Relaxed point defects in AlF3 (Cmcm)

Each is one defect in a periodic cell, named by the atoms that it adds and removes. Nearby atoms may have rearranged, and its site needn't be the most stable one. Unless it was free, the lattice is the bulk crystal's, which may come from another functional.

One interstitial Ni atom (Al18F54Ni, charge +3, atomic moments summing to 2.9 μB), loosely relaxed in r2SCAN:
73
Lattice="3.4633 -5.9679 -7.0835 3.4633 5.9679 -7.0835 6.9266 0 7.0835" pbc="T T T"
F 6.974 0.285 -12.405
F 5.705 -1.242 -10.826
Al 6.886 0.07 -10.608
F 8.223 1.255 -10.453
F 5.652 1.302 -10.404
F 4.989 -2.726 -8.865
F 7.013 -0.32 -8.87
F 5.434 3.332 -8.915
F 6.944 -3.397 -7.351
F 5.671 1.24 -7.358
F 4.759 -4.716 -7.272
F 8.189 1.297 -7.272
Al 5.134 2.877 -7.276
Al 5.213 -2.964 -7.093
Al 6.968 -0.016 -7.081
Al 8.664 -2.971 -7.022
F 5.672 -1.239 -6.905
F 3.489 -2.541 -6.823
F 8.223 -1.246 -6.81
F 6.898 3.502 -6.803
F 4.835 4.73 -6.837
F 8.438 -3.303 -5.283
F 5.442 -3.236 -5.32
F 6.894 0.348 -5.319
F 5.071 2.827 -5.328
F 8.828 2.788 -5.319
Ni 6.096 4.54 -5.324
F 3.492 -2.541 -3.846
F 10.39 -2.534 -3.828
F 8.223 -1.24 -3.789
F 6.896 3.506 -3.84
F 4.839 4.73 -3.805
F 5.671 -1.241 -3.745
Al 12.095 -2.957 -3.556
Al 6.96 -0.008 -3.556
Al 5.211 -2.963 -3.548
Al 8.668 -2.968 -3.53
Al 8.744 2.984 -3.523
F 8.182 1.306 -3.357
Al 5.135 2.882 -3.368
F 9.132 -4.699 -3.28
F 6.935 -3.392 -3.253
F 5.659 1.243 -3.311
F 3.448 2.56 -3.277
F 10.436 2.581 -3.284
F 4.959 -2.722 -1.768
F 8.893 -2.645 -1.779
F 6.963 -0.304 -1.779
F 8.421 3.265 -1.785
F 5.425 3.309 -1.722
F 9.116 -4.674 -0.257
F 6.968 -3.394 -0.288
F 10.368 2.564 -0.302
F 5.654 1.274 -0.233
F 8.199 1.283 -0.204
Al 10.347 -5.9 -0.034
Al 5.283 -2.99 -0.031
Al 8.691 -2.936 -0.019
Al 6.933 0.025 -0.01
Al 8.624 3.014 0.001
F 5.636 -1.238 0.193
F 8.199 -1.226 0.229
F 9.163 4.724 0.189
F 6.924 3.434 0.303
F 8.469 -3.254 1.735
F 6.88 0.345 1.764
F 8.898 2.757 1.763
F 5.636 -1.234 3.337
F 8.2 -1.227 3.26
Al 8.692 -2.933 3.468
Al 6.941 0.02 3.537
F 8.209 1.275 3.727
F 6.996 -0.336 5.313

One interstitial Co atom (Al18CoF54, charge +3, atomic moments summing to 3.9 μB), loosely relaxed in r2SCAN:
73
Lattice="3.4633 -5.9679 -7.0835 3.4633 5.9679 -7.0835 6.9266 0 7.0835" pbc="T T T"
F 6.969 0.266 -12.405
F 5.709 -1.239 -10.809
Al 6.864 0.087 -10.598
F 8.227 1.245 -10.475
F 5.646 1.319 -10.388
F 4.978 -2.737 -8.863
F 7.039 -0.317 -8.871
F 5.446 3.352 -8.906
F 6.946 -3.398 -7.365
F 5.676 1.229 -7.369
F 4.763 -4.724 -7.252
F 8.191 1.298 -7.254
Al 5.116 2.845 -7.293
Al 5.216 -2.961 -7.092
Al 6.979 -0.026 -7.075
Al 8.661 -2.978 -7.011
F 5.679 -1.238 -6.913
F 3.496 -2.536 -6.812
F 8.228 -1.252 -6.798
F 6.892 3.5 -6.767
F 4.837 4.724 -6.816
F 8.432 -3.326 -5.279
F 5.458 -3.234 -5.32
F 6.883 0.353 -5.318
F 5.047 2.816 -5.337
F 8.848 2.799 -5.318
Co 6.088 4.554 -5.329
F 6.885 3.501 -3.88
F 3.498 -2.538 -3.848
F 10.386 -2.532 -3.839
F 8.226 -1.245 -3.809
F 4.842 4.719 -3.831
F 5.674 -1.242 -3.733
Al 5.217 -2.962 -3.55
Al 12.081 -2.956 -3.555
Al 1.774 -2.915 -3.624
Al 6.971 -0.02 -3.557
Al 8.667 -2.97 -3.525
Al 8.769 2.976 -3.519
F 8.186 1.309 -3.371
F 9.131 -4.698 -3.26
F 5.665 1.234 -3.305
F 3.439 2.555 -3.272
F 10.453 2.587 -3.265
Al 5.119 2.853 -3.348
F 6.936 -3.394 -3.237
F 4.941 -2.742 -1.763
F 8.9 -2.621 -1.778
F 6.983 -0.304 -1.779
F 8.402 3.26 -1.791
F 5.433 3.324 -1.726
F 9.109 -4.657 -0.269
F 6.984 -3.392 -0.299
F 5.653 1.276 -0.254
F 10.356 2.563 -0.318
F 8.198 1.287 -0.191
Al 10.323 -5.879 -0.046
Al 5.31 -2.999 -0.037
Al 8.701 -2.916 -0.021
Al 6.932 0.029 -0.011
Al 8.611 3.016 0.003
F 5.624 -1.239 0.178
F 8.193 -1.219 0.248
F 9.165 4.726 0.172
F 6.918 3.438 0.309
F 8.472 -3.259 1.734
F 6.849 0.344 1.763
F 8.913 2.778 1.763
F 5.624 -1.235 3.347
F 8.194 -1.221 3.254
Al 6.936 0.028 3.533
F 8.207 1.276 3.711
F 7.012 -0.336 5.314

One interstitial Co atom (Al18CoF54, charge +1, atomic moments summing to 1.9 μB), relaxed in r2SCAN:
73
Lattice="3.4633 -5.9679 -7.0835 3.4633 5.9679 -7.0835 6.9266 0 7.0835" pbc="T T T"
F 6.932 0.347 -12.412
F 5.669 -1.237 -10.862
Al 6.91 0.032 -10.638
F 5.656 1.285 -10.406
F 8.214 1.263 -10.432
F 4.986 -2.691 -8.871
F 6.957 -0.318 -8.879
F 5.39 3.297 -8.864
F 6.922 -3.398 -7.361
F 4.745 -4.707 -7.311
F 5.664 1.276 -7.338
F 8.183 1.286 -7.313
Al 5.191 -2.959 -7.103
Al 8.649 -2.963 -7.09
Al 6.929 0.004 -7.097
Al 5.15 2.961 -7.129
F 5.651 -1.234 -6.886
F 8.203 -1.236 -6.874
F 3.466 -2.536 -6.836
F 6.912 3.493 -6.818
F 4.767 4.736 -6.835
F 5.399 -3.252 -5.332
F 8.446 -3.252 -5.323
F 6.918 0.349 -5.329
F 5.013 2.722 -5.332
F 8.825 2.741 -5.325
Co 6.731 5.047 -5.324
F 3.468 -2.536 -3.81
F 10.379 -2.533 -3.82
F 5.646 -1.238 -3.782
F 8.198 -1.234 -3.776
F 6.917 3.494 -3.834
F 4.782 4.739 -3.838
Al 5.196 -2.961 -3.563
Al 8.653 -2.961 -3.552
Al 12.098 -2.958 -3.558
Al 6.923 0.004 -3.559
Al 5.151 2.962 -3.533
Al 8.691 2.982 -3.535
F 9.103 -4.702 -3.335
F 6.922 -3.399 -3.295
F 5.656 1.275 -3.335
F 8.177 1.288 -3.332
F 3.444 2.576 -3.301
F 10.401 2.574 -3.295
F 4.986 -2.693 -1.78
F 8.857 -2.686 -1.785
F 6.904 -0.314 -1.783
F 5.386 3.283 -1.794
F 8.446 3.292 -1.79
F 6.935 -3.393 -0.268
F 10.368 2.572 -0.28
F 9.112 -4.687 -0.242
F 5.634 1.27 -0.235
F 8.187 1.282 -0.244
Al 10.368 -5.935 -0.021
Al 5.227 -2.986 -0.031
Al 8.668 -2.953 -0.015
Al 6.925 0.027 -0.019
Al 8.634 3.008 -0.008
F 5.611 -1.229 0.233
F 8.18 -1.235 0.209
F 6.913 3.435 0.239
F 9.128 4.727 0.209
F 8.461 -3.239 1.755
F 6.906 0.345 1.755
F 8.846 2.731 1.756
F 5.626 -1.232 3.286
F 8.187 -1.235 3.3
Al 8.669 -2.954 3.517
Al 6.931 0.028 3.529
F 8.192 1.279 3.752
F 6.93 -0.327 5.3

One interstitial Co atom (Al18CoF54, charge +2, atomic moments summing to 2.9 μB), loosely relaxed in r2SCAN:
73
Lattice="3.4633 -5.9679 -7.0835 3.4633 5.9679 -7.0835 6.9266 0 7.0835" pbc="T T T"
F 6.965 0.287 -12.406
F 5.703 -1.245 -10.826
Al 6.881 0.064 -10.606
F 8.221 1.25 -10.457
F 5.649 1.299 -10.397
F 4.991 -2.722 -8.863
F 7.01 -0.316 -8.866
F 5.42 3.318 -8.896
F 6.94 -3.404 -7.356
F 4.758 -4.722 -7.273
F 5.673 1.243 -7.345
F 8.19 1.292 -7.272
Al 5.141 2.886 -7.235
Al 5.209 -2.961 -7.093
Al 6.966 -0.02 -7.073
Al 8.66 -2.982 -7.032
F 5.674 -1.239 -6.896
F 3.487 -2.541 -6.817
F 8.224 -1.253 -6.821
F 6.902 3.505 -6.799
F 4.835 4.737 -6.823
F 5.439 -3.251 -5.323
F 8.444 -3.31 -5.29
F 6.902 0.35 -5.316
F 5.084 2.836 -5.325
F 8.823 2.784 -5.319
Co 6.21 4.72 -5.321
F 3.487 -2.543 -3.835
F 10.388 -2.538 -3.829
F 5.665 -1.243 -3.752
F 8.22 -1.247 -3.801
F 6.903 3.508 -3.844
F 4.836 4.739 -3.82
Al 5.214 -2.962 -3.556
Al 12.089 -2.966 -3.55
Al 6.96 -0.02 -3.552
Al 8.667 -2.971 -3.529
Al 8.739 2.979 -3.521
F 8.182 1.302 -3.353
Al 5.139 2.886 -3.409
F 9.126 -4.703 -3.275
F 6.932 -3.401 -3.257
F 5.664 1.244 -3.316
F 3.45 2.561 -3.287
F 10.432 2.574 -3.285
F 4.958 -2.729 -1.771
F 8.883 -2.644 -1.777
F 6.965 -0.313 -1.778
F 8.433 3.269 -1.782
F 5.411 3.304 -1.745
F 9.113 -4.674 -0.26
F 6.965 -3.398 -0.282
F 5.653 1.27 -0.252
F 10.374 2.566 -0.285
F 8.205 1.28 -0.207
Al 10.34 -5.902 -0.04
Al 5.281 -2.992 -0.036
Al 8.691 -2.93 -0.02
Al 6.938 0.024 -0.011
Al 8.625 3.004 0.007
F 5.623 -1.237 0.193
F 8.19 -1.231 0.247
F 9.16 4.721 0.192
F 6.921 3.433 0.285
F 8.472 -3.266 1.739
F 6.866 0.345 1.761
F 8.893 2.756 1.766
F 5.629 -1.236 3.333
F 8.192 -1.233 3.267
Al 8.688 -2.936 3.473
Al 6.939 0.029 3.529
F 8.21 1.269 3.732
F 6.99 -0.343 5.31

One interstitial Co atom (Al48CoF144, charge -1, atomic moments summing to 2 μB), relaxed in r2SCAN:
193
Lattice="0 11.9358 -7.0835 0 11.9358 7.0835 13.8531 0 -7.0835" pbc="T T T"
F 10.39 9.39 -10.877
F 12.582 10.68 -10.843
Al 12.12 8.951 -10.625
Al 12.121 14.919 -10.624
F 8.194 13.19 -10.409
F 12.584 13.19 -10.408
F 10.39 14.481 -10.38
F 8.837 9.202 -8.863
F 11.943 9.202 -8.862
F 6.895 11.61 -8.865
F 8.455 15.206 -8.866
F 12.326 15.208 -8.868
F 10.39 17.582 -8.86
F 8.143 13.219 -7.353
F 10.392 14.551 -7.38
F 9.098 7.198 -7.308
F 11.682 7.196 -7.309
F 6.914 8.491 -7.34
F 5.625 13.187 -7.31
F 12.635 13.224 -7.349
F 3.461 14.493 -7.33
F 9.12 19.163 -7.297
F 11.66 19.162 -7.296
Al 12.121 2.983 -7.086
Al 10.389 5.968 -7.083
Al 8.654 8.94 -7.082
Al 12.128 8.936 -7.082
Al 5.197 8.951 -7.085
Al 0.004 11.934 -7.085
Al 6.921 11.938 -7.081
Al 5.198 14.916 -7.086
Al 8.662 14.916 -7.084
Al 12.122 14.922 -7.086
Al 10.389 17.899 -7.086
Al 12.12 20.887 -7.086
F 9.121 4.706 -6.853
F 11.659 4.706 -6.854
F 10.392 9.304 -6.866
F 8.136 10.642 -6.905
F 12.64 10.639 -6.899
F 1.278 10.675 -6.857
F 5.626 10.679 -6.877
F 6.915 15.365 -6.853
F 9.104 16.665 -6.884
F 11.677 16.67 -6.884
F 12.584 22.615 -6.866
F 3.461 9.375 -6.834
F 8.846 2.708 -5.312
F 11.934 2.709 -5.313
F 3.461 6.29 -5.312
F 10.389 6.296 -5.313
F 1.544 8.675 -5.312
F 5.383 8.68 -5.313
F 8.447 8.652 -5.314
F 12.333 8.652 -5.314
Co 10.391 12.013 -5.305
F 0.003 12.254 -5.312
F 6.87 12.264 -5.314
F 1.928 14.655 -5.312
F 5.005 14.656 -5.313
F 8.805 14.731 -5.31
F 11.975 14.73 -5.315
F 10.39 18.221 -5.313
F 8.468 20.624 -5.314
F 12.312 20.624 -5.313
F 6.923 3.414 -3.797
F 2.195 4.712 -3.76
F 4.74 4.718 -3.764
F 9.121 4.706 -3.773
F 11.659 4.706 -3.773
F 10.388 9.306 -3.765
F 3.461 9.375 -3.791
F 1.276 10.675 -3.769
F 5.63 10.68 -3.753
F 0.004 15.349 -3.797
F 6.912 15.37 -3.772
F 4.732 16.648 -3.76
F 2.187 16.652 -3.763
F 8.196 22.615 -3.762
F 8.137 10.638 -3.729
F 12.647 10.64 -3.721
F 9.101 16.671 -3.743
F 11.677 16.667 -3.744
Al 5.195 2.986 -3.543
Al 8.659 2.983 -3.54
Al 3.462 5.966 -3.542
Al 10.39 5.968 -3.544
Al 1.732 8.948 -3.543
Al 8.652 8.937 -3.546
Al 12.126 8.941 -3.546
Al 5.197 8.951 -3.541
Al 0.003 11.934 -3.539
Al 6.926 11.939 -3.547
Al 1.732 14.921 -3.543
Al 5.198 14.917 -3.54
Al 8.658 14.923 -3.538
Al 12.118 14.916 -3.541
Al 3.465 17.902 -3.542
Al 10.39 17.899 -3.54
Al 5.195 20.883 -3.543
Al 8.66 20.886 -3.542
F 5.647 1.257 -3.331
F 2.185 7.217 -3.323
F 4.729 7.221 -3.322
F 9.099 7.197 -3.317
F 11.68 7.2 -3.318
F 0.003 8.517 -3.302
F 6.912 8.488 -3.287
F 1.279 13.192 -3.331
F 5.629 13.188 -3.316
F 8.147 13.223 -3.276
F 12.635 13.218 -3.273
F 3.462 14.493 -3.295
F 2.198 19.156 -3.32
F 4.742 19.152 -3.324
F 9.12 19.162 -3.329
F 11.66 19.162 -3.328
F 6.924 20.452 -3.302
F 10.387 14.555 -3.241
F 1.548 3.256 -1.765
F 5.378 3.255 -1.776
F 3.464 5.644 -1.771
F 1.927 9.213 -1.775
F 4.999 9.214 -1.768
F 8.838 9.202 -1.766
F 11.941 9.203 -1.765
F 0.031 11.611 -1.78
F 6.896 11.612 -1.763
F 1.549 15.19 -1.776
F 5.377 15.19 -1.765
F 8.451 15.21 -1.757
F 12.326 15.208 -1.759
F 3.463 17.578 -1.771
F 10.39 17.582 -1.767
F 1.926 21.147 -1.767
F 4.999 21.148 -1.776
F 0.014 8.489 -0.257
F 1.279 1.257 -0.209
F 2.198 7.22 -0.218
F 4.742 7.217 -0.218
F 6.924 8.518 -0.242
F 1.299 13.187 -0.223
F 5.648 13.192 -0.209
F 8.195 13.191 -0.216
F 12.586 13.191 -0.215
F 3.466 14.493 -0.247
F 10.39 14.481 -0.246
F 2.184 19.152 -0.216
F 4.729 19.157 -0.22
F 0.002 20.453 -0.241
Al 1.732 2.986 0.002
Al 3.466 5.966 0
Al 5.195 8.948 0
Al 1.73 8.951 -0.001
Al 8.66 8.952 -0.003
Al 0.001 11.938 0.005
Al 6.924 11.935 -0.003
Al 1.73 14.916 -0.001
Al 5.194 14.922 0.002
Al 8.659 14.919 -0.001
Al 3.462 17.902 0
Al 1.732 20.883 0.001
F 2.187 4.717 0.221
F 4.732 4.711 0.216
F 3.466 9.376 0.249
F 1.296 10.679 0.209
F 5.651 10.675 0.225
F 8.198 10.68 0.215
F 0.014 15.37 0.231
F 2.195 16.647 0.217
F 4.74 16.653 0.22
F 0.004 3.414 0.257
F 10.39 9.391 0.25
F 6.923 15.35 0.257
F 3.466 6.29 1.771
F 1.545 8.68 1.771
F 5.383 8.674 1.77
F 0.057 12.264 1.772
F 6.923 12.254 1.77
F 1.922 14.655 1.772
F 4.999 14.656 1.771
F 3.466 9.374 3.292
F 1.301 10.68 3.334
F 5.648 10.675 3.313
F 0.012 15.366 3.312
Al 1.729 8.951 3.543
Al 0.006 11.938 3.539
Al 6.922 11.934 3.543
Al 1.729 14.916 3.544
F 0.013 8.49 3.796
F 1.302 13.188 3.77
F 3.466 14.494 3.788
F 0.032 11.611 5.323

One interstitial Co atom (Al48CoF144, atomic moments summing to 2.4 μB), relaxed in r2SCAN:
193
Lattice="0 11.9358 -7.0835 0 11.9358 7.0835 13.8531 0 -7.0835" pbc="T T T"
F 10.389 9.383 -10.873
F 12.58 10.681 -10.844
Al 12.12 8.953 -10.625
Al 12.121 14.917 -10.624
F 8.198 13.19 -10.404
F 12.581 13.19 -10.402
F 10.389 14.487 -10.375
F 8.848 9.214 -8.856
F 11.931 9.219 -8.853
F 6.92 11.611 -8.855
F 8.464 15.192 -8.857
F 12.313 15.191 -8.855
F 10.389 17.579 -8.855
F 9.111 7.212 -7.303
F 11.666 7.215 -7.303
F 6.919 8.509 -7.335
F 5.649 13.191 -7.303
F 8.187 13.198 -7.31
F 12.596 13.199 -7.309
F 3.462 14.49 -7.333
F 10.389 14.502 -7.339
F 9.118 19.161 -7.303
F 11.661 19.16 -7.304
Al 12.122 2.983 -7.081
Al 10.389 5.962 -7.083
Al 8.649 8.937 -7.089
Al 12.125 8.941 -7.086
Al 5.191 8.95 -7.084
Al 6.921 11.935 -7.084
Al 5.193 14.919 -7.084
Al 8.655 14.924 -7.086
Al 12.123 14.925 -7.084
Al 10.389 17.904 -7.084
Al 12.121 20.887 -7.082
F 9.118 4.707 -6.86
F 11.662 4.709 -6.859
F 1.272 10.678 -6.863
F 5.648 10.678 -6.866
F 8.182 10.663 -6.877
F 12.592 10.672 -6.872
F 9.114 16.653 -6.868
F 11.665 16.653 -6.867
F 12.58 22.615 -6.866
F 3.461 9.381 -6.833
F 10.387 9.361 -6.838
F 6.923 15.353 -6.837
F 8.85 2.709 -5.312
F 11.93 2.71 -5.311
F 3.463 6.293 -5.313
F 10.389 6.292 -5.312
F 1.539 8.681 -5.312
F 5.385 8.681 -5.313
F 8.462 8.68 -5.313
F 12.318 8.679 -5.312
Co 10.44 11.94 -5.293
F -0.001 12.259 -5.312
F 6.917 12.255 -5.312
F 1.923 14.65 -5.312
F 5.005 14.651 -5.312
F 8.84 14.671 -5.312
F 11.941 14.668 -5.308
F 10.389 18.23 -5.313
F 8.467 20.619 -5.313
F 12.312 20.619 -5.312
F 6.927 3.414 -3.793
F 2.193 4.712 -3.763
F 4.738 4.713 -3.763
F 9.117 4.708 -3.765
F 11.661 4.708 -3.765
F 3.461 9.38 -3.791
F 10.39 9.361 -3.785
F 1.271 10.678 -3.763
F 5.649 10.678 -3.761
F 8.184 10.669 -3.751
F 12.593 10.669 -3.752
F -0.001 15.348 -3.79
F 6.923 15.354 -3.788
F 2.19 16.648 -3.763
F 4.736 16.649 -3.763
F 9.113 16.654 -3.759
F 11.667 16.658 -3.759
F 8.198 22.615 -3.761
Al 6.925 -0.001 -3.542
Al 5.196 2.985 -3.542
Al 8.658 2.981 -3.542
Al 3.463 5.967 -3.542
Al 10.389 5.961 -3.543
Al 5.191 8.95 -3.542
Al 8.65 8.941 -3.539
Al 12.128 8.938 -3.538
Al 1.73 8.95 -3.542
Al 0.001 11.935 -3.542
Al 6.918 11.937 -3.539
Al 1.731 14.92 -3.542
Al 5.193 14.922 -3.541
Al 8.656 14.925 -3.539
Al 12.127 14.931 -3.535
Al 3.463 17.902 -3.542
Al 10.389 17.906 -3.541
Al 5.196 20.886 -3.542
Al 8.657 20.887 -3.543
F 5.654 1.257 -3.322
F 2.19 7.223 -3.32
F 4.734 7.223 -3.321
F 9.115 7.216 -3.322
F 11.665 7.214 -3.322
F -0.001 8.522 -3.292
F 6.921 8.513 -3.291
F 1.273 13.191 -3.321
F 5.647 13.193 -3.32
F 8.188 13.197 -3.315
F 12.597 13.204 -3.31
F 3.462 14.491 -3.292
F 10.392 14.505 -3.285
F 2.192 19.158 -3.32
F 4.736 19.158 -3.321
F 9.117 19.16 -3.322
F 11.66 19.163 -3.32
F 6.927 20.456 -3.293
F 1.541 3.254 -1.77
F 5.386 3.253 -1.771
F 3.464 5.642 -1.771
F 1.922 9.219 -1.771
F 5.002 9.22 -1.771
F 8.849 9.215 -1.772
F 11.932 9.216 -1.771
F 0.007 11.609 -1.772
F 6.918 11.611 -1.769
F 1.54 15.19 -1.771
F 5.385 15.189 -1.77
F 8.464 15.191 -1.768
F 12.316 15.198 -1.765
F 3.463 17.578 -1.771
F 10.389 17.579 -1.77
F 1.923 21.155 -1.77
F 5.002 21.156 -1.772
F 6.926 8.521 -0.25
F 10.39 14.487 -0.25
F -0.001 20.457 -0.25
F 1.273 1.256 -0.219
F 2.191 7.222 -0.219
F 4.736 7.223 -0.22
F 0.002 8.516 -0.25
F 1.281 13.192 -0.219
F 5.653 13.191 -0.218
F 8.199 13.19 -0.22
F 12.581 13.191 -0.221
F 3.464 14.491 -0.249
F 2.189 19.158 -0.219
F 4.732 19.159 -0.22
Al 0.001 0 0.001
Al 1.731 2.984 0.001
Al 3.464 5.966 0
Al 1.734 8.949 0
Al 5.195 8.951 0
Al 8.658 8.952 0
Al 0.01 11.938 -0.003
Al 6.925 11.935 0.001
Al 1.734 14.922 0
Al 5.195 14.92 0.001
Al 8.658 14.917 0.001
Al 3.462 17.903 0
Al 1.73 20.886 0.001
F 2.19 4.712 0.221
F 4.736 4.711 0.219
F 10.389 9.383 0.248
F 1.275 10.677 0.22
F 5.653 10.678 0.221
F 8.199 10.68 0.217
F 0.003 15.352 0.249
F 2.19 16.649 0.22
F 4.736 16.648 0.22
F 0 3.414 0.253
F 3.464 9.381 0.25
F 6.927 15.348 0.251
F 3.463 6.292 1.771
F 1.54 8.682 1.771
F 5.387 8.68 1.77
F 0.01 12.257 1.771
F 6.927 12.259 1.771
F 1.923 14.65 1.771
F 5.004 14.651 1.771
F 3.465 9.381 3.292
F 1.275 10.677 3.322
F 5.654 10.678 3.32
F 0.005 15.355 3.296
Al 1.736 8.95 3.543
Al 0.008 11.939 3.545
Al 1.735 14.921 3.543
F 0.005 8.514 3.792
F 1.282 13.191 3.763
F 3.466 14.491 3.791
F 0.005 11.609 5.314
